Relaxed structures from a DFT study of interstitial C near the interface of SiO2 on 4H-SiC(11-20)

They can include metastable forms and reference structures, such as a clean host or a free molecule. Learned potentials proposed many of the starting structures, and made any amorphous part.

A periodic cell (C81H4O57Si106), relaxed in r2SCAN:
248
Lattice="10.6618 0 0 0 10.0772 0 0.455 0.5969 26.1351" pbc="T T T"
C 8.105 2.114 0.519
Si 2.804 0.157 0.614
C 2.826 2.08 0.579
C 6.418 9.52 0.613
Si 8.119 0.213 0.71
Si 4.572 5.19 0.715
C 4.551 7.08 0.656
C 10.05 7.223 0.742
Si 6.343 7.625 0.66
Si 1.022 2.637 0.763
Si 6.331 2.726 0.764
C 0.934 4.533 0.774
C 6.338 4.598 0.811
Si 9.921 5.355 0.78
C 1.085 9.516 0.751
Si 1.174 7.672 0.886
Si 9.022 2.733 2.132
Si 0.126 0.176 2.22
Si 5.448 0.154 2.158
Si 3.698 2.672 2.18
C 3.685 4.556 2.237
C 7.269 7.111 2.22
Si 3.719 7.717 2.247
Si 9.046 7.775 2.232
C 3.674 9.621 2.191
C 9.014 9.662 2.226
C 5.463 2.042 2.255
C 0.121 2.06 2.258
C 9.027 4.624 2.265
Si 1.912 5.167 2.284
Si 7.249 5.227 2.304
C 1.983 7.037 2.37
Si 2.801 0.173 3.744
C 2.795 2.065 3.737
C 8.134 2.094 3.718
C 6.357 9.621 3.722
Si 8.128 0.201 3.755
Si 1.013 2.686 3.791
Si 6.352 2.688 3.78
C 1.017 4.567 3.816
C 6.35 4.578 3.811
Si 4.578 5.205 3.779
Si 9.91 5.218 3.804
C 4.611 7.105 3.774
C 9.915 7.12 3.782
Si 1.036 7.725 3.821
Si 6.379 7.737 3.762
C 1.027 9.615 3.761
Si 0.134 0.175 5.306
Si 5.464 0.174 5.283
C 0.129 2.066 5.325
C 5.464 2.067 5.314
Si 3.685 2.69 5.291
Si 9.017 2.701 5.29
C 3.688 4.58 5.317
C 9.019 4.587 5.331
Si 1.913 5.21 5.338
Si 7.242 5.215 5.334
C 1.922 7.106 5.347
C 7.253 7.112 5.309
Si 3.699 7.731 5.307
Si 9.024 7.741 5.314
C 3.689 9.62 5.29
C 9.013 9.632 5.298
Si 2.799 0.176 6.836
Si 8.128 0.182 6.838
C 2.796 2.071 6.834
C 8.127 2.076 6.838
C 4.584 7.109 6.843
Si 6.359 7.736 6.842
C 1.021 9.624 6.849
C 6.351 9.625 6.831
Si 1.018 2.695 6.863
Si 6.35 2.695 6.855
C 1.023 4.583 6.874
C 6.354 4.585 6.868
Si 4.579 5.214 6.855
Si 9.91 5.218 6.863
C 9.914 7.115 6.852
Si 1.029 7.736 6.868
C 5.46 2.074 8.396
C 10.79 2.076 8.408
Si 3.682 2.695 8.378
Si 9.014 2.701 8.387
C 3.69 4.584 8.395
C 9.021 4.589 8.398
Si 1.915 5.217 8.408
Si 7.245 5.219 8.399
C 1.919 7.113 8.402
C 7.249 7.114 8.381
Si 3.695 7.734 8.378
Si 9.024 7.74 8.385
C 3.685 9.623 8.378
C 9.014 9.63 8.379
Si 5.461 10.256 8.377
Si 10.791 10.259 8.39
C 2.789 2.07 9.909
C 8.121 2.079 9.929
Si 6.345 2.7 9.941
C 6.359 4.588 9.941
Si 4.583 5.215 9.933
Si 9.915 5.222 9.932
C 4.589 7.109 9.905
C 9.921 7.117 9.918
Si 1.032 7.741 9.934
Si 6.364 7.74 9.915
C 1.013 9.633 9.932
C 6.345 9.63 9.92
Si 2.792 10.254 9.919
Si 8.123 10.261 9.916
Si 1.014 2.701 9.955
C 1.028 4.588 9.952
Si 3.67 2.692 11.442
C 7.276 7.12 11.445
Si 3.703 7.725 11.435
C 5.448 2.081 11.488
C 10.775 2.094 11.519
Si 9.004 2.708 11.47
C 3.695 4.574 11.472
C 9.033 4.595 11.472
Si 1.928 5.222 11.49
Si 7.254 5.222 11.473
C 1.929 7.115 11.466
Si 9.047 7.75 11.452
C 3.678 9.615 11.46
C 9.005 9.639 11.453
Si 5.442 10.266 11.46
Si 10.783 10.27 11.474
C 2.739 2.047 12.924
C 4.645 7.051 12.911
C 8.09 2.079 13.008
Si 6.333 2.706 13.048
C 6.376 4.588 13.033
Si 4.593 5.174 13.018
Si 9.944 5.246 12.993
C 9.948 7.129 12.99
Si 1.072 7.752 13.016
Si 6.379 7.756 12.958
C 1.001 9.627 13.007
C 6.304 9.648 12.994
Si 2.766 10.243 12.998
Si 8.08 10.259 12.982
Si 1.023 2.738 13.07
C 1.076 4.636 13.069
Si 3.854 7.69 14.415
C 8.983 9.594 14.45
Si 3.57 2.603 14.451
Si 8.986 2.75 14.471
C 9.034 4.636 14.532
Si 7.281 5.322 14.511
C 2.067 7.215 14.548
C 7.262 7.181 14.504
Si 9.011 7.755 14.489
C 3.719 9.532 14.494
Si 10.698 10.23 14.499
C 10.727 2.041 14.585
C 5.359 2.052 14.576
C 3.72 4.509 14.608
Si 1.983 5.332 14.628
Si 5.449 10.232 14.593
H 8.493 9.953 15.361
H 2.876 2.085 15.645
O 4.762 7.271 15.746
O 9.754 7.053 15.802
O 3.061 9.483 15.825
O 6.201 9.475 15.849
O 5.482 2.708 15.888
O 6.432 5.026 15.877
O 0.941 5.056 15.864
Si 10.012 5.444 15.942
O 0.564 9.5 15.86
O 8.461 2.278 15.974
O 0.363 2.372 16.011
Si 4.986 4.296 16.008
Si 6.3 7.827 15.986
Si 1.772 8.425 15.972
Si 9.708 2.615 16.996
O 4.352 4.618 17.444
O 6.959 7.466 17.429
O 1.631 7.622 17.358
C 9.509 4.473 17.471
O 9.669 1.806 18.369
O 9.046 4.799 18.548
Si 7.18 8.071 18.934
Si 4.557 4.27 19.003
Si 1.729 7.785 18.962
O 8.623 8.821 19
O 5.874 9.011 19.146
O 3.306 8.04 19.21
O 3.953 2.823 19.298
O 6.128 4.275 19.349
O 0.635 8.903 19.398
O 3.782 10.43 19.622
O 1.413 6.445 19.825
Si 9.303 2.017 19.94
O 3.781 5.333 19.914
Si 4.427 8.997 19.857
Si 9.832 9.154 20.049
O 7.758 2.387 20.164
O 7.181 7.041 20.172
Si 3.31 1.719 20.254
O 1.71 1.91 20.259
O 9.653 0.587 20.575
Si 6.893 3.657 20.639
O 10.177 3.131 20.712
Si 2.472 5.675 20.794
Si 0.997 2.924 21.298
O 1.76 4.348 21.36
O 7.739 4.82 21.354
O 9.723 8.304 21.409
O 4.6 8.605 21.414
Si 7.167 6.301 21.611
O 5.803 3.216 21.73
O 3.713 1.765 21.816
O 3.003 6.581 22.035
O 5.644 6.309 22.183
Si 4.404 7.33 22.391
Si 5.006 2.192 22.667
O 1.015 2.278 22.793
O 8.085 6.961 22.771
Si 8.978 8.305 22.837
O 5.907 0.906 22.984
O 7.994 9.55 23.134
Si 7.2 0.644 23.918
O 8.084 2.01 23.925
O 4.407 7.875 23.91
O 4.548 2.897 24.036
O 10.044 3.765 24.044
O 10.127 8.251 23.982
Si 0.862 3.123 24.16
O 2.229 4.012 24.333
O 7.593 4.55 24.436
Si 8.646 3.292 24.74
Si 3.644 3.663 25.116
Si 3.963 8.345 25.377
Si 10.302 8.972 25.409
O 6.478 10.464 25.378
O 4.319 5.093 25.529
Si 7.77 5.79 25.499
O 7.451 7.416 25.467
O 0.968 9.95 25.524
O 3.872 9.985 25.476
O 9.15 10.109 25.525
O 0.762 2.449 25.635
H 6.015 2.878 25.739
O 9.38 5.649 25.677
O 2.474 7.739 25.705
H 1.916 5.527 26.039

A periodic cell (C81H4O57Si106), relaxed in r2SCAN:
248
Lattice="10.6618 0 0 0 10.0772 0 0.455 0.5969 26.1351" pbc="T T T"
C 8.093 2.123 0.526
Si 2.794 0.169 0.628
C 2.816 2.09 0.591
C 6.409 9.529 0.619
Si 8.11 0.221 0.716
Si 4.562 5.2 0.724
C 4.544 7.089 0.666
C 10.042 7.231 0.742
Si 6.335 7.634 0.666
Si 1.011 2.644 0.774
Si 6.32 2.734 0.773
C 0.924 4.54 0.783
C 6.327 4.606 0.819
Si 9.912 5.362 0.787
C 1.077 9.523 0.76
Si 1.167 7.679 0.889
Si 9.012 2.737 2.14
Si 0.117 0.179 2.228
Si 5.44 0.158 2.167
Si 3.689 2.678 2.191
C 3.676 4.561 2.245
C 7.262 7.116 2.225
Si 9.039 7.779 2.236
C 3.666 9.626 2.202
C 9.005 9.666 2.232
C 5.454 2.046 2.263
C 0.112 2.063 2.267
C 9.019 4.628 2.271
Si 1.903 5.171 2.292
Si 7.241 5.232 2.311
Si 3.711 7.722 2.255
C 1.974 7.041 2.374
C 2.787 2.066 3.747
C 8.127 2.094 3.726
C 6.35 9.622 3.73
Si 2.794 0.174 3.755
Si 8.121 0.201 3.763
Si 1.005 2.686 3.8
Si 6.344 2.688 3.788
C 1.01 4.568 3.823
C 6.342 4.578 3.817
Si 4.57 5.205 3.787
Si 9.903 5.219 3.81
C 4.604 7.106 3.78
C 9.908 7.121 3.787
Si 1.029 7.725 3.827
Si 6.372 7.738 3.769
C 1.02 9.615 3.769
Si 0.127 0.172 5.315
Si 5.458 0.171 5.291
C 0.123 2.063 5.333
C 5.458 2.064 5.322
Si 3.679 2.687 5.3
Si 9.011 2.697 5.298
C 3.681 4.577 5.324
C 9.012 4.584 5.336
Si 1.907 5.207 5.344
Si 7.236 5.212 5.34
C 7.247 7.108 5.314
Si 3.693 7.728 5.315
Si 9.018 7.738 5.321
C 3.682 9.617 5.299
C 9.008 9.629 5.305
C 1.915 7.103 5.353
Si 2.794 0.169 6.845
Si 8.123 0.174 6.847
C 2.791 2.064 6.844
C 8.122 2.068 6.845
C 4.579 7.102 6.849
Si 6.354 7.729 6.849
C 6.347 9.617 6.838
Si 1.013 2.688 6.871
Si 6.344 2.688 6.863
C 1.018 4.576 6.878
C 6.348 4.577 6.872
Si 4.573 5.207 6.861
Si 9.905 5.211 6.867
C 9.909 7.108 6.859
Si 1.024 7.729 6.875
C 1.016 9.618 6.857
C 5.456 2.062 8.404
C 10.786 2.066 8.416
Si 3.677 2.685 8.388
Si 9.01 2.689 8.394
C 3.685 4.574 8.399
C 9.016 4.578 8.4
Si 1.91 5.207 8.412
Si 7.241 5.207 8.403
C 1.914 7.103 8.407
C 7.246 7.103 8.386
Si 3.691 7.725 8.384
Si 9.02 7.729 8.394
C 3.681 9.613 8.387
C 9.011 9.618 8.388
Si 5.457 10.245 8.385
Si 10.788 10.249 8.399
C 2.785 2.057 9.923
C 8.119 2.062 9.936
Si 6.342 2.683 9.95
C 6.354 4.572 9.941
Si 4.579 5.201 9.936
Si 9.911 5.206 9.932
C 4.586 7.096 9.909
C 9.918 7.101 9.929
Si 1.028 7.728 9.941
Si 6.362 7.723 9.922
C 1.01 9.62 9.941
C 6.344 9.614 9.925
Si 2.789 10.241 9.93
Si 8.121 10.244 9.927
Si 1.01 2.688 9.964
C 1.024 4.575 9.953
C 7.277 7.092 11.449
Si 3.7 7.713 11.439
C 5.445 2.061 11.496
C 10.777 2.077 11.532
Si 3.672 2.677 11.454
Si 9 2.685 11.478
C 3.691 4.559 11.474
C 9.028 4.572 11.466
Si 1.924 5.208 11.488
Si 7.25 5.196 11.472
C 1.925 7.103 11.472
Si 9.047 7.729 11.468
C 3.675 9.602 11.471
C 9.008 9.617 11.464
Si 5.443 10.244 11.466
Si 10.783 10.255 11.487
C 4.645 7.036 12.908
C 2.761 2.039 12.96
C 8.075 2.036 13.013
C 6.365 4.555 13.027
Si 4.591 5.165 13.014
Si 9.941 5.225 12.981
C 9.95 7.109 13.014
Si 1.068 7.745 13.023
Si 6.384 7.723 12.961
C 0.999 9.621 13.023
C 6.313 9.605 12.988
Si 2.77 10.231 13.014
Si 8.085 10.214 12.998
Si 1.027 2.722 13.087
Si 6.317 2.671 13.067
C 1.071 4.619 13.058
Si 3.852 7.671 14.412
Si 3.596 2.624 14.483
Si 8.975 2.723 14.455
C 9.03 4.601 14.49
Si 7.275 5.275 14.504
C 7.257 7.131 14.51
C 2.066 7.21 14.547
Si 9.014 7.69 14.541
C 3.723 9.514 14.502
C 8.985 9.546 14.482
Si 10.694 10.212 14.527
C 5.407 1.989 14.611
C 10.721 2.031 14.603
C 3.704 4.533 14.601
Si 1.97 5.335 14.601
Si 5.465 10.189 14.577
H 8.492 9.925 15.385
H 2.876 2.131 15.677
O 4.756 7.225 15.741
O 0.95 5.05 15.835
O 6.21 9.419 15.823
O 3.069 9.465 15.833
O 6.42 4.942 15.86
Si 10.005 5.306 15.931
O 9.694 6.917 15.868
O 0.565 9.472 15.881
O 8.451 2.334 15.975
O 0.335 2.422 16.012
C 5.441 2.566 16.038
Si 6.295 7.786 15.982
Si 1.78 8.404 15.983
Si 4.891 4.403 16.068
O 5.752 1.95 17.032
Si 9.68 2.796 16.961
O 9.592 4.417 17.234
O 6.93 7.447 17.44
O 1.635 7.601 17.367
O 4.29 4.837 17.495
O 9.687 2.056 18.36
Si 7.147 8.11 18.921
Si 4.509 4.378 19.028
Si 1.7 7.822 18.966
O 8.585 8.871 18.969
O 5.84 9.039 19.136
O 3.263 8.124 19.223
O 3.865 2.942 19.293
O 6.082 4.348 19.367
O 0.592 8.943 19.353
O 3.793 10.521 19.609
Si 9.294 2.12 19.925
O 1.387 6.508 19.87
Si 4.399 9.071 19.856
O 3.77 5.425 19.988
Si 9.797 9.217 20.009
O 7.745 2.478 20.134
Si 3.281 1.798 20.242
O 7.186 7.086 20.162
O 1.677 1.965 20.27
O 9.634 0.664 20.49
Si 6.852 3.712 20.642
O 10.15 3.211 20.75
Si 2.444 5.744 20.845
Si 0.976 2.981 21.317
O 7.716 4.872 21.342
O 1.741 4.404 21.397
O 9.698 8.398 21.391
O 4.567 8.674 21.415
Si 7.152 6.357 21.605
O 5.794 3.251 21.749
O 3.692 1.828 21.805
O 2.973 6.654 22.084
O 5.63 6.379 22.172
Si 4.389 7.398 22.396
Si 4.983 2.223 22.67
O 1.001 2.308 22.799
O 8.089 7.003 22.754
Si 8.969 8.355 22.826
O 5.878 0.932 22.989
O 7.972 9.584 23.137
Si 7.171 0.669 23.923
O 8.061 2.032 23.932
O 4.422 7.925 23.919
O 4.532 2.916 24.047
O 10.12 8.286 23.969
O 10.03 3.779 24.058
Si 0.848 3.139 24.174
O 2.214 4.029 24.349
O 7.58 4.567 24.441
Si 8.631 3.308 24.75
Si 3.63 3.678 25.129
Si 3.96 8.366 25.388
Si 10.295 8.986 25.408
O 6.464 10.478 25.386
O 4.306 5.108 25.539
Si 7.759 5.802 25.508
O 7.441 7.426 25.471
O 0.963 9.96 25.531
O 3.866 10.004 25.491
O 9.144 10.122 25.531
O 0.751 2.458 25.645
H 6.004 2.889 25.746
O 9.368 5.659 25.685
O 2.472 7.752 25.708
H 1.906 5.534 26.048

A periodic cell (C81H4O57Si106, charge +1, net moment 1 μB), relaxed in r2SCAN:
248
Lattice="10.6618 0 0 0 10.0772 0 0.455 0.5969 26.1351" pbc="T T T"
C 8.103 2.112 0.517
Si 2.803 0.157 0.615
C 2.825 2.079 0.582
C 6.418 9.518 0.614
Si 8.118 0.211 0.709
Si 4.571 5.189 0.715
C 4.551 7.078 0.657
C 10.048 7.221 0.742
Si 6.343 7.623 0.659
Si 1.021 2.637 0.769
Si 6.329 2.724 0.765
C 0.934 4.532 0.776
C 6.337 4.596 0.812
Si 9.92 5.353 0.78
C 1.084 9.515 0.752
Si 1.173 7.671 0.886
Si 9.021 2.732 2.132
Si 0.125 0.174 2.22
Si 5.447 0.153 2.158
Si 3.698 2.671 2.182
C 3.684 4.555 2.237
C 7.269 7.11 2.22
Si 3.718 7.716 2.247
Si 9.045 7.773 2.232
C 3.673 9.619 2.192
C 9.013 9.661 2.226
C 5.462 2.041 2.256
C 0.12 2.058 2.262
C 9.027 4.622 2.266
Si 1.911 5.166 2.285
Si 7.248 5.226 2.304
C 1.982 7.036 2.371
Si 2.8 0.172 3.744
C 2.794 2.064 3.739
C 8.134 2.092 3.72
C 6.356 9.62 3.723
Si 8.127 0.199 3.754
Si 1.012 2.685 3.792
Si 6.351 2.687 3.779
C 1.016 4.566 3.818
C 6.349 4.576 3.812
Si 4.577 5.204 3.778
Si 9.91 5.217 3.803
C 4.61 7.103 3.775
C 9.914 7.119 3.784
Si 1.035 7.724 3.82
Si 6.378 7.736 3.761
C 1.027 9.613 3.763
Si 0.133 0.174 5.305
Si 5.464 0.173 5.281
C 0.129 2.065 5.328
C 5.464 2.066 5.316
Si 3.685 2.689 5.289
Si 9.017 2.699 5.289
C 3.687 4.579 5.319
C 9.018 4.586 5.333
Si 1.913 5.209 5.336
Si 7.242 5.214 5.332
C 1.921 7.104 5.349
C 7.252 7.11 5.311
Si 3.699 7.73 5.306
Si 9.023 7.74 5.312
C 3.688 9.618 5.292
C 9.013 9.631 5.299
Si 2.799 0.174 6.833
Si 8.127 0.18 6.836
C 2.796 2.069 6.837
C 8.127 2.075 6.841
C 4.584 7.108 6.845
Si 6.358 7.735 6.84
C 6.351 9.623 6.833
Si 1.018 2.693 6.861
Si 6.349 2.694 6.852
C 1.023 4.582 6.876
C 6.353 4.583 6.87
Si 4.578 5.213 6.852
Si 9.91 5.218 6.86
C 9.913 7.113 6.855
Si 1.028 7.735 6.866
C 1.02 9.623 6.852
C 5.46 2.072 8.398
C 10.789 2.074 8.411
Si 3.682 2.693 8.375
Si 9.014 2.699 8.384
C 3.69 4.582 8.397
C 9.02 4.587 8.401
Si 1.916 5.216 8.404
Si 7.244 5.218 8.396
C 1.918 7.111 8.405
C 7.248 7.113 8.384
Si 3.694 7.733 8.375
Si 9.023 7.739 8.382
C 3.684 9.621 8.38
C 9.014 9.628 8.382
Si 5.46 10.255 8.374
Si 10.791 10.257 8.387
C 2.789 2.068 9.912
C 8.121 2.077 9.933
Si 1.016 2.699 9.95
Si 6.344 2.698 9.938
C 6.359 4.586 9.943
Si 4.583 5.214 9.928
Si 9.917 5.222 9.924
C 4.589 7.107 9.908
C 9.921 7.115 9.922
Si 1.032 7.74 9.931
Si 6.362 7.739 9.911
C 1.013 9.631 9.936
C 6.345 9.629 9.922
Si 2.792 10.252 9.916
Si 8.122 10.259 9.913
C 1.028 4.587 9.956
Si 3.671 2.689 11.439
C 7.275 7.118 11.449
Si 3.704 7.724 11.433
Si 9.044 7.75 11.446
C 5.448 2.079 11.49
C 10.774 2.092 11.524
Si 9.004 2.703 11.465
C 3.696 4.572 11.475
C 9.03 4.59 11.474
Si 1.932 5.222 11.483
Si 7.25 5.223 11.468
C 1.928 7.114 11.47
C 3.678 9.614 11.463
C 9.005 9.638 11.457
Si 5.441 10.263 11.456
Si 10.783 10.267 11.471
C 2.74 2.044 12.929
C 4.644 7.049 12.915
C 8.088 2.072 13.014
Si 6.326 2.702 13.045
C 6.376 4.585 13.035
Si 4.593 5.173 13.013
Si 9.954 5.249 12.967
C 9.949 7.127 12.998
Si 1.077 7.751 13.016
Si 6.376 7.756 12.954
C 1.002 9.626 13.012
C 6.303 9.646 12.996
Si 2.77 10.24 12.996
Si 8.077 10.251 12.978
Si 1.029 2.735 13.06
C 1.079 4.634 13.075
Si 3.857 7.689 14.418
Si 3.572 2.6 14.453
Si 8.983 2.742 14.457
C 9.024 4.623 14.521
Si 7.262 5.328 14.507
C 7.258 7.181 14.509
Si 9.001 7.755 14.484
C 3.718 9.53 14.497
C 8.983 9.594 14.457
Si 10.703 10.216 14.499
C 5.361 2.05 14.578
C 10.724 2.04 14.585
C 3.728 4.505 14.611
Si 2.007 5.331 14.62
C 2.067 7.21 14.557
Si 5.449 10.23 14.593
H 8.483 9.945 15.367
H 2.883 2.089 15.653
Si 10.043 5.435 15.826
O 9.743 7.022 15.808
O 4.763 7.272 15.753
O 3.057 9.489 15.826
O 5.496 2.708 15.888
O 0.946 5.036 15.867
O 6.443 5.021 15.887
O 0.558 9.495 15.869
O 6.205 9.479 15.852
O 8.464 2.318 16.002
O 0.38 2.374 16.024
Si 4.991 4.292 16.014
Si 6.297 7.833 15.994
Si 1.778 8.426 15.981
Si 9.731 2.539 16.983
O 4.351 4.617 17.444
O 6.968 7.476 17.433
O 1.626 7.616 17.36
C 9.517 4.498 17.463
O 9.718 1.879 18.406
O 9.095 4.911 18.478
Si 7.173 8.094 18.94
Si 4.552 4.265 19.005
Si 1.732 7.782 18.966
O 8.62 8.843 19
O 5.865 9.028 19.146
O 3.309 8.029 19.21
O 3.959 2.813 19.29
O 6.127 4.271 19.344
O 0.632 8.9 19.394
O 3.745 10.423 19.611
O 1.407 6.436 19.817
O 3.775 5.325 19.916
Si 4.416 9.004 19.86
Si 9.313 2.025 19.994
O 7.771 2.417 20.14
Si 9.834 9.147 20.057
O 7.194 7.043 20.159
Si 3.302 1.719 20.252
O 1.703 1.936 20.255
O 9.666 0.587 20.576
O 10.18 3.158 20.732
Si 6.874 3.66 20.651
Si 2.473 5.684 20.8
Si 1.008 2.938 21.32
O 7.734 4.829 21.337
O 1.76 4.363 21.376
O 9.72 8.3 21.411
O 4.599 8.62 21.414
Si 7.161 6.311 21.609
O 5.797 3.204 21.734
O 3.71 1.758 21.81
O 2.999 6.604 22.027
O 5.636 6.317 22.161
Si 4.402 7.345 22.394
Si 4.997 2.179 22.677
O 1.018 2.276 22.8
O 8.08 6.964 22.766
Si 8.975 8.306 22.846
O 5.904 0.898 22.983
O 7.995 9.554 23.125
Si 7.199 0.642 23.922
O 8.077 2.013 23.918
O 4.412 7.878 23.911
O 4.54 2.893 24.036
O 10.041 3.758 24.038
O 10.127 8.249 23.983
Si 0.859 3.122 24.171
O 2.226 4.01 24.334
O 7.592 4.551 24.433
Si 8.643 3.292 24.742
Si 3.641 3.662 25.122
Si 3.963 8.347 25.381
Si 10.301 8.972 25.412
O 6.476 10.461 25.378
O 4.319 5.092 25.527
Si 7.77 5.788 25.501
O 7.452 7.414 25.466
O 0.966 9.951 25.525
O 3.872 9.986 25.476
O 9.146 10.108 25.521
O 0.757 2.448 25.643
H 6.013 2.876 25.739
O 9.38 5.644 25.676
O 2.474 7.739 25.704
H 1.916 5.526 26.041

A periodic cell (C81H4O57Si106, charge +1, net moment 1 μB), relaxed in r2SCAN:
248
Lattice="10.6618 0 0 0 10.0772 0 0.455 0.5969 26.1351" pbc="T T T"
C 8.094 2.124 0.525
Si 2.794 0.17 0.627
C 2.816 2.091 0.59
C 6.409 9.53 0.617
Si 8.11 0.222 0.713
Si 4.563 5.201 0.723
C 4.544 7.09 0.666
C 10.041 7.231 0.741
Si 6.335 7.635 0.664
Si 1.012 2.645 0.774
Si 6.321 2.734 0.772
C 0.925 4.541 0.782
C 6.327 4.606 0.818
Si 9.912 5.362 0.784
C 1.077 9.524 0.759
Si 1.167 7.68 0.888
Si 9.013 2.738 2.137
Si 0.117 0.181 2.226
Si 5.439 0.159 2.164
Si 3.691 2.679 2.189
C 3.677 4.562 2.245
C 7.262 7.117 2.225
Si 9.039 7.78 2.233
C 3.666 9.627 2.202
C 9.005 9.667 2.232
C 5.454 2.047 2.264
C 0.112 2.064 2.268
C 9.019 4.629 2.271
Si 1.904 5.172 2.29
Si 7.241 5.233 2.308
Si 3.711 7.723 2.254
C 1.974 7.042 2.375
C 2.788 2.067 3.749
C 8.128 2.095 3.727
C 6.35 9.623 3.731
Si 2.794 0.175 3.752
Si 8.121 0.202 3.76
Si 1.006 2.687 3.798
Si 6.345 2.689 3.786
C 1.01 4.569 3.823
C 6.342 4.579 3.818
Si 4.571 5.207 3.784
Si 9.903 5.22 3.807
C 4.604 7.107 3.782
C 9.908 7.122 3.787
Si 1.028 7.727 3.825
Si 6.372 7.739 3.766
C 1.02 9.616 3.77
Si 0.128 0.173 5.311
Si 5.459 0.172 5.288
C 0.124 2.064 5.335
C 5.459 2.064 5.325
Si 3.68 2.688 5.298
Si 9.012 2.698 5.295
C 3.682 4.578 5.325
C 9.013 4.585 5.337
Si 1.907 5.208 5.34
Si 7.237 5.213 5.336
C 7.247 7.109 5.316
Si 3.693 7.729 5.311
Si 9.018 7.739 5.317
C 3.683 9.618 5.301
C 9.008 9.63 5.307
C 1.916 7.104 5.354
Si 2.794 0.17 6.842
Si 8.124 0.175 6.844
C 2.793 2.065 6.849
C 8.123 2.069 6.848
Si 6.354 7.73 6.845
C 6.347 9.618 6.841
Si 1.015 2.689 6.868
Si 6.346 2.689 6.859
C 1.018 4.577 6.88
C 6.348 4.578 6.874
Si 4.574 5.208 6.856
Si 9.906 5.213 6.863
C 4.58 7.103 6.851
C 9.909 7.109 6.861
Si 1.024 7.73 6.871
C 1.016 9.619 6.859
C 5.457 2.062 8.409
C 10.788 2.066 8.42
Si 3.679 2.685 8.386
Si 9.012 2.691 8.389
C 3.685 4.574 8.402
C 9.018 4.578 8.402
Si 1.911 5.208 8.406
Si 7.243 5.209 8.396
C 1.915 7.104 8.409
C 7.246 7.104 8.39
Si 3.691 7.726 8.379
Si 9.021 7.73 8.39
C 3.682 9.614 8.391
C 9.012 9.619 8.391
Si 5.458 10.245 8.381
Si 10.789 10.25 8.395
C 2.787 2.057 9.932
C 8.123 2.063 9.94
Si 6.346 2.684 9.944
C 6.355 4.572 9.943
Si 4.58 5.203 9.927
Si 9.913 5.207 9.926
C 4.587 7.097 9.912
C 9.919 7.102 9.932
Si 1.028 7.729 9.936
Si 6.363 7.724 9.918
C 1.012 9.621 9.945
C 6.346 9.615 9.931
Si 2.789 10.241 9.927
Si 8.124 10.244 9.924
Si 1.012 2.69 9.959
C 1.026 4.576 9.955
Si 3.698 7.714 11.432
C 5.445 2.059 11.506
C 10.783 2.078 11.538
Si 3.671 2.676 11.455
Si 9.006 2.686 11.473
C 3.69 4.558 11.475
C 9.031 4.573 11.469
Si 1.922 5.211 11.481
Si 7.257 5.199 11.46
C 1.925 7.104 11.475
C 7.279 7.094 11.454
Si 9.051 7.731 11.466
C 3.677 9.604 11.479
C 9.01 9.618 11.469
Si 5.444 10.241 11.461
Si 10.786 10.255 11.483
C 4.647 7.036 12.909
C 2.771 2.04 12.983
C 8.077 2.036 13.019
Si 6.338 2.684 13.034
C 6.367 4.557 13.027
Si 4.597 5.171 12.987
Si 9.941 5.228 12.977
C 9.95 7.11 13.02
Si 1.067 7.748 13.019
Si 6.388 7.716 12.961
C 1.001 9.623 13.027
C 6.318 9.606 12.994
Si 2.769 10.225 13.018
Si 8.095 10.213 12.999
Si 1.025 2.721 13.089
C 1.073 4.619 13.059
Si 3.848 7.655 14.409
Si 3.576 2.641 14.506
Si 8.982 2.723 14.456
C 9.034 4.601 14.493
Si 7.293 5.271 14.491
C 7.255 7.127 14.524
Si 9.02 7.689 14.547
C 3.724 9.501 14.515
C 8.986 9.546 14.491
Si 10.698 10.212 14.53
C 5.41 1.988 14.62
C 10.723 2.031 14.606
C 3.695 4.544 14.593
Si 1.941 5.347 14.594
C 2.064 7.212 14.551
Si 5.463 10.148 14.567
H 8.5 9.926 15.397
H 2.902 2.149 15.726
O 4.766 7.152 15.742
O 0.948 5.049 15.841
O 6.179 9.413 15.848
O 6.426 4.888 15.854
Si 10.001 5.306 15.942
O 9.694 6.916 15.876
O 3.09 9.444 15.85
O 0.58 9.48 15.883
O 8.448 2.333 15.975
O 0.334 2.424 16.013
C 5.535 2.495 15.972
Si 4.846 4.615 16.032
Si 6.302 7.775 15.999
Si 1.781 8.401 15.998
Si 9.681 2.79 16.97
O 5.796 2.095 17.054
O 9.586 4.412 17.238
O 6.925 7.425 17.449
O 1.632 7.59 17.372
O 4.27 4.808 17.492
O 9.683 2.043 18.36
Si 7.141 8.101 18.937
Si 4.498 4.37 19.05
Si 1.688 7.822 18.977
O 8.574 8.864 18.967
O 5.828 9.028 19.116
O 3.25 8.136 19.22
O 3.854 2.932 19.278
O 6.075 4.34 19.35
O 0.576 8.942 19.343
O 3.812 0.449 19.608
Si 9.29 2.114 19.929
O 1.377 6.509 19.877
Si 4.395 9.067 19.861
O 3.755 5.433 19.974
Si 9.785 9.21 20.015
O 7.739 2.481 20.111
Si 3.275 1.791 20.249
O 7.171 7.08 20.172
O 1.672 1.956 20.268
O 9.618 0.657 20.491
Si 6.849 3.71 20.637
O 10.147 3.206 20.746
Si 2.432 5.743 20.853
Si 0.972 2.972 21.321
O 7.713 4.869 21.333
O 1.742 4.394 21.388
O 9.687 8.386 21.389
O 4.573 8.66 21.412
Si 7.147 6.349 21.62
O 5.779 3.248 21.727
O 3.687 1.832 21.807
O 2.971 6.651 22.085
O 5.623 6.364 22.177
Si 4.387 7.39 22.404
Si 4.983 2.225 22.672
O 0.998 2.302 22.8
O 8.086 6.997 22.761
Si 8.964 8.352 22.832
O 5.88 0.936 22.983
O 7.967 9.581 23.133
Si 7.172 0.67 23.923
O 8.06 2.033 23.928
O 4.422 7.926 23.92
O 4.537 2.926 24.042
O 10.121 8.287 23.968
O 10.03 3.777 24.054
Si 0.846 3.137 24.176
O 2.214 4.024 24.344
O 7.58 4.568 24.438
Si 8.63 3.308 24.748
Si 3.63 3.68 25.129
Si 3.959 8.367 25.391
Si 10.295 8.987 25.408
O 6.463 10.478 25.384
O 4.305 5.11 25.538
Si 7.759 5.802 25.508
O 7.441 7.426 25.47
O 0.963 9.962 25.531
O 3.866 10.005 25.49
O 9.142 10.122 25.528
O 0.749 2.458 25.647
H 6.003 2.888 25.747
O 9.368 5.657 25.684
O 2.471 7.753 25.708
H 1.908 5.535 26.047
